Relaxed structures: Fm-3m BaSe(100) on Pm-3m SrZrO3(100)

4 cells of BaSe(100) on 5 of SrZrO3(100), with [01-1] along [012]; the film is strained by −1.0% and −1.0% in the plane and +0.6% along its normal. The learned potential PET-MAD placed the film on the substrate, for up to three pairs of terminations. DFT then relaxed up to 6 Å on each side of the interface, with the rest of the substrate held and the rest of the film rigid, and the same atoms of each slab alone.

The interface (24 Ba, 75 O, 24 Se, 25 Sr and 25 Zr atoms), relaxed in r2SCAN+rVV10:
173
Lattice="4.1398 8.2797 0 -8.2797 4.1398 0 0 0 51.2" pbc="T T F"
O -2.088 2.053 6.654
O -6.228 6.193 6.654
O -2.088 6.193 6.654
O 2.052 6.193 6.654
O -2.088 10.333 6.654
Sr -8.268 4.151 6.965
Sr -4.128 4.151 6.965
Sr 0.012 4.151 6.965
Sr -4.128 8.29 6.965
Sr 0.012 8.29 6.965
Zr -2.071 2.069 8.68
O -0.002 2.063 8.736
O -6.213 4.137 8.736
O -2.073 4.137 8.736
O 2.067 4.137 8.736
Zr -6.21 6.209 8.68
O -4.142 6.203 8.736
Zr -2.071 6.209 8.68
O -0.003 6.203 8.736
Zr 2.069 6.209 8.68
O -2.073 8.277 8.736
O 2.067 8.277 8.736
O -4.142 10.342 8.736
Zr -2.071 10.349 8.68
O -0.002 10.342 8.736
O -2.07 2.069 10.811
O -6.21 6.209 10.811
O -2.07 6.209 10.811
O 2.069 6.209 10.811
O -2.07 10.348 10.811
Sr -4.14 4.137 10.872
Sr 0 4.137 10.872
Sr -4.14 8.277 10.872
Sr 0 8.277 10.872
Sr -4.14 12.417 10.872
O -4.14 2.07 12.867
Zr -2.07 2.07 12.867
O 0 2.07 12.867
O -6.21 4.14 12.867
O -2.07 4.14 12.867
O 2.07 4.14 12.867
Zr -6.21 6.21 12.867
O -4.14 6.21 12.867
Zr -2.07 6.21 12.867
O 0 6.21 12.867
Zr 2.07 6.21 12.867
O -2.07 8.28 12.867
O 2.07 8.28 12.867
O -4.14 10.35 12.867
Zr -2.07 10.35 12.867
Sr 0 0 14.937
O -2.07 2.07 14.937
Sr -4.14 4.14 14.937
Sr 0 4.14 14.937
O -6.21 6.21 14.937
O -2.07 6.21 14.937
O 2.07 6.21 14.937
Sr -4.14 8.28 14.937
Sr 0 8.28 14.937
O -2.07 10.35 14.937
O -4.14 2.07 17.007
Zr -2.07 2.07 17.007
O 0 2.07 17.007
O -6.21 4.14 17.007
O -2.07 4.14 17.007
O 2.07 4.14 17.007
Zr -6.21 6.21 17.007
O -4.14 6.21 17.007
Zr -2.07 6.21 17.007
O 0 6.21 17.007
Zr 2.07 6.21 17.007
O -2.07 8.28 17.007
O 2.07 8.28 17.007
O -4.14 10.35 17.007
Zr -2.07 10.35 17.007
Sr 0 0 19.077
O -2.07 2.07 19.077
Sr -4.14 4.14 19.077
Sr 0 4.14 19.077
O -6.21 6.21 19.077
O -2.07 6.21 19.077
O 2.07 6.21 19.077
Sr -4.14 8.28 19.077
Sr 0 8.28 19.077
O -2.07 10.35 19.077
O -0.002 1.923 20.948
O -2.262 4.138 20.943
O -0.027 6.341 20.941
O 1.945 4.149 20.993
Zr -2.036 2.06 21.123
Zr -6.205 6.246 21.117
Zr -2.088 6.181 21.124
Zr 2.019 6.226 21.119
O -6.044 4.145 21.193
O -4.152 6.377 21.198
Zr -2.067 10.348 21.154
O -4.153 10.397 21.183
O -2.13 8.285 21.308
O 2.054 8.281 21.252
O 0.003 10.216 21.298
O -1.835 2.486 23.177
Sr -4.123 3.931 23.225
Sr -8.088 4.145 23.239
O -1.672 5.946 23.176
O 1.92 5.885 23.192
O -6.576 6.307 23.186
Sr -0.162 8.266 23.204
Sr -4.113 8.482 23.256
O -2.148 10.443 23.276
Sr 0.088 4.135 23.424
O -4.122 6.197 24.383
O 2.089 8.294 24.407
Zr -1.96 1.954 25.067
Zr -2.187 6.112 25.068
Zr -6.041 6.281 25.086
Zr 2.003 6.376 25.104
O -2.167 8.231 25.107
O 0.05 10.251 25.105
O -6.101 4.189 25.285
O -6.079 8.326 25.332
Zr -2.048 10.346 25.326
O -4.188 10.444 25.272
O 0.07 1.948 25.377
O -2.193 4.078 25.433
O -0.046 6.333 25.401
Se -4.093 6.199 27.73
Se 2.084 8.264 27.741
Ba -7.367 5.064 27.925
Ba -5.079 9.136 27.941
Ba -3.091 3.252 27.985
Ba -0.833 7.214 27.993
Se -2.001 10.288 28.138
Se 0.073 4.085 28.286
Se -3.071 3.076 31.308
Se -7.192 5.107 31.294
Ba -4.097 6.178 31.281
Se -0.982 7.219 31.312
Ba 2.122 8.244 31.281
Se -5.1 9.283 31.297
Ba 0.061 4.093 31.368
Ba -2.016 10.309 31.359
Ba -3.052 3.067 34.628
Se 0.053 4.102 34.628
Ba -7.192 5.137 34.628
Se -4.087 6.172 34.628
Ba -0.982 7.207 34.628
Se 2.123 8.242 34.628
Ba -5.122 9.277 34.628
Se -2.017 10.312 34.628
Se -3.052 3.067 37.952
Ba 0.053 4.102 37.952
Se -7.192 5.137 37.952
Ba -4.087 6.172 37.952
Se -0.982 7.207 37.952
Ba 2.123 8.242 37.952
Se -5.122 9.277 37.952
Ba -2.017 10.312 37.952
Ba -3.049 3.069 41.28
Se 0.055 4.105 41.276
Ba -7.189 5.139 41.28
Se -4.085 6.175 41.276
Ba -0.979 7.209 41.28
Se 2.125 8.245 41.276
Ba -5.119 9.279 41.28
Se -2.015 10.315 41.276
Se -3.049 3.067 44.544
Ba 0.055 4.102 44.522
Se -7.189 5.137 44.544
Ba -4.085 6.172 44.522
Se -0.979 7.207 44.544
Ba 2.125 8.242 44.522
Se -5.119 9.277 44.544
Ba -2.015 10.311 44.522

The strained slab of Fm-3m BaSe(100) alone (24 Ba and 24 Se atoms), relaxed in r2SCAN+rVV10:
48
Lattice="4.1398 8.2797 0 -8.2797 4.1398 0 0 0 30.24" pbc="T T F"
Ba -3.049 3.063 6.885
Se 0.058 4.099 6.865
Ba -7.187 5.133 6.885
Se -4.082 6.168 6.865
Ba -0.979 7.2 6.888
Se 2.127 8.237 6.864
Ba -5.117 9.274 6.884
Se -2.013 10.308 6.864
Se -3.049 3.064 10.134
Ba 0.057 4.098 10.131
Se -7.189 5.135 10.136
Ba -4.084 6.167 10.131
Se -0.979 7.205 10.138
Ba 2.126 8.237 10.129
Se -5.119 9.274 10.135
Ba -2.015 10.308 10.131
Ba -3.05 3.063 13.461
Se 0.054 4.098 13.461
Ba -7.19 5.133 13.461
Se -4.085 6.168 13.461
Ba -0.98 7.203 13.461
Se 2.124 8.238 13.461
Ba -5.12 9.273 13.461
Se -2.015 10.308 13.461
Se -3.05 3.063 16.785
Ba 0.054 4.098 16.785
Se -7.19 5.133 16.785
Ba -4.085 6.168 16.785
Se -0.98 7.203 16.785
Ba 2.124 8.238 16.785
Se -5.12 9.273 16.785
Ba -2.015 10.308 16.785
Ba -3.048 3.066 20.113
Se 0.057 4.102 20.108
Ba -7.188 5.136 20.113
Se -4.083 6.172 20.108
Ba -0.978 7.206 20.113
Se 2.127 8.242 20.108
Ba -5.118 9.276 20.113
Se -2.013 10.312 20.108
Se -3.048 3.064 23.377
Ba 0.056 4.098 23.355
Se -7.188 5.134 23.377
Ba -4.083 6.168 23.355
Se -0.978 7.204 23.377
Ba 2.126 8.238 23.355
Se -5.118 9.274 23.377
Ba -2.014 10.308 23.355

The interface (24 Ba, 75 O, 24 Se, 25 Sr and 25 Zr atoms), relaxed in r2SCAN+rVV10:
173
Lattice="4.1398 8.2797 0 -8.2797 4.1398 0 0 0 51.2" pbc="T T F"
Zr -2.072 2.065 6.716
O 0.002 2.064 6.729
O -6.204 4.136 6.728
O -2.064 4.136 6.728
Zr -6.212 6.205 6.716
O -4.138 6.204 6.729
Zr -2.072 6.205 6.716
O 0.002 6.204 6.729
Zr 2.068 6.205 6.716
O -6.204 8.276 6.728
O -2.064 8.276 6.728
O 2.075 8.276 6.728
O -4.138 10.344 6.729
Zr -2.072 10.345 6.716
O 0.002 10.344 6.729
Sr -4.148 4.134 8.55
Sr -0.008 4.134 8.55
Sr -4.148 8.274 8.55
Sr -0.008 8.274 8.55
Sr 4.132 8.274 8.55
O -2.065 2.068 8.669
O -6.205 6.208 8.669
O -2.065 6.208 8.669
O 2.075 6.208 8.669
O -2.065 10.348 8.669
O -4.136 2.07 10.756
Zr -2.069 2.069 10.761
O 0.004 2.07 10.756
O -6.196 4.139 10.758
O -2.056 4.139 10.758
Zr -6.209 6.209 10.761
O -4.136 6.21 10.756
Zr -2.069 6.209 10.761
O 0.004 6.21 10.756
Zr 2.071 6.209 10.761
O -6.196 8.279 10.758
O -2.056 8.279 10.758
O 2.084 8.279 10.758
O -4.136 10.35 10.756
Zr -2.069 10.349 10.761
Sr 0 0 12.807
O -2.07 2.07 12.807
Sr -4.14 4.14 12.807
Sr 0 4.14 12.807
O -6.21 6.21 12.807
O -2.07 6.21 12.807
O 2.07 6.21 12.807
Sr -4.14 8.28 12.807
Sr 0 8.28 12.807
O -2.07 10.35 12.807
O -4.14 2.07 14.877
Zr -2.07 2.07 14.877
O 0 2.07 14.877
O -6.21 4.14 14.877
O -2.07 4.14 14.877
O 2.07 4.14 14.877
Zr -6.21 6.21 14.877
O -4.14 6.21 14.877
Zr -2.07 6.21 14.877
O 0 6.21 14.877
Zr 2.07 6.21 14.877
O -2.07 8.28 14.877
O 2.07 8.28 14.877
O -4.14 10.35 14.877
Zr -2.07 10.35 14.877
Sr 0 0 16.947
O -2.07 2.07 16.947
Sr -4.14 4.14 16.947
Sr 0 4.14 16.947
O -6.21 6.21 16.947
O -2.07 6.21 16.947
O 2.07 6.21 16.947
Sr -4.14 8.28 16.947
Sr 0 8.28 16.947
O -2.07 10.35 16.947
O -4.14 2.07 19.016
Zr -2.07 2.07 19.016
O 0 2.07 19.016
O -6.21 4.14 19.016
O -2.07 4.14 19.016
O 2.07 4.14 19.016
Zr -6.21 6.21 19.016
O -4.14 6.21 19.016
Zr -2.07 6.21 19.016
O 0 6.21 19.016
Zr 2.07 6.21 19.016
O -2.07 8.28 19.016
O 2.07 8.28 19.016
O -4.14 10.35 19.016
Zr -2.07 10.35 19.016
Sr 0.006 8.3 20.921
Sr -0.034 0.05 21.013
O -2.176 1.795 21.028
Sr -4.204 4.122 20.981
Sr 0.07 4.268 20.999
O -6.204 6.057 21.106
O -1.988 6.33 21.071
O 1.834 6.309 21.122
Sr -4.038 8.258 21.083
O -1.901 10.395 21.084
O -1.842 4.149 22.662
O -4.115 10.364 22.677
O -0.015 1.938 22.982
O -4.167 2.133 23.091
Zr -2.079 2.136 23.056
O -4.187 6.003 23.118
O -2.207 8.193 23.079
O -6.153 8.29 23.067
Zr -2.092 6.133 23.179
Zr -6.245 6.225 23.209
Zr 2.182 6.228 23.241
Zr -2.121 10.325 23.191
O 2.057 8.315 23.375
O -6.317 4.099 23.539
O 0.038 6.239 23.53
Sr 0.043 8.357 24.799
Sr -4.217 3.982 24.927
Sr -0.19 4.164 24.944
Sr -0.099 0.323 25
O -2.115 2.571 25.022
Sr -4.012 8.231 25.037
O -2.369 5.727 25.188
O 2.893 6.251 25.201
O -1.887 9.805 25.185
O -6.62 6.503 25.265
Se 0.275 5.801 27.83
Se -5.837 3.766 27.875
Ba -2.665 4.777 27.892
Ba 3.314 6.647 27.884
Ba -6.86 6.725 27.903
Se -1.733 1.432 27.959
Se -3.825 7.789 28.096
Ba -0.857 9.011 28.088
Ba -1.743 1.591 31.229
Ba -5.91 3.718 31.237
Se -2.779 4.707 31.228
Ba 0.312 5.754 31.229
Se -6.944 6.802 31.271
Ba -3.848 7.806 31.318
Se -0.744 8.878 31.273
Se -4.862 10.901 31.258
Se -1.762 1.611 34.57
Se -5.902 3.681 34.57
Ba -2.797 4.716 34.57
Se 0.308 5.751 34.57
Ba -6.937 6.786 34.57
Se -3.832 7.821 34.57
Ba -0.727 8.856 34.57
Ba -4.867 10.926 34.57
Ba -1.762 1.611 37.893
Ba -5.902 3.681 37.893
Se -2.797 4.716 37.893
Ba 0.308 5.751 37.893
Se -6.937 6.786 37.893
Ba -3.832 7.821 37.893
Se -0.727 8.856 37.893
Se -4.867 10.926 37.893
Se -1.76 1.615 41.217
Se -5.9 3.685 41.217
Ba -2.795 4.719 41.221
Se 0.31 5.755 41.217
Ba -6.934 6.789 41.221
Se -3.83 7.825 41.217
Ba -0.725 8.859 41.221
Ba -4.864 10.929 41.221
Ba -1.76 1.611 44.464
Ba -5.9 3.681 44.464
Se -2.795 4.717 44.485
Ba 0.31 5.751 44.464
Se -6.934 6.787 44.485
Ba -3.83 7.821 44.464
Se -0.725 8.857 44.485
Se -4.864 10.927 44.485
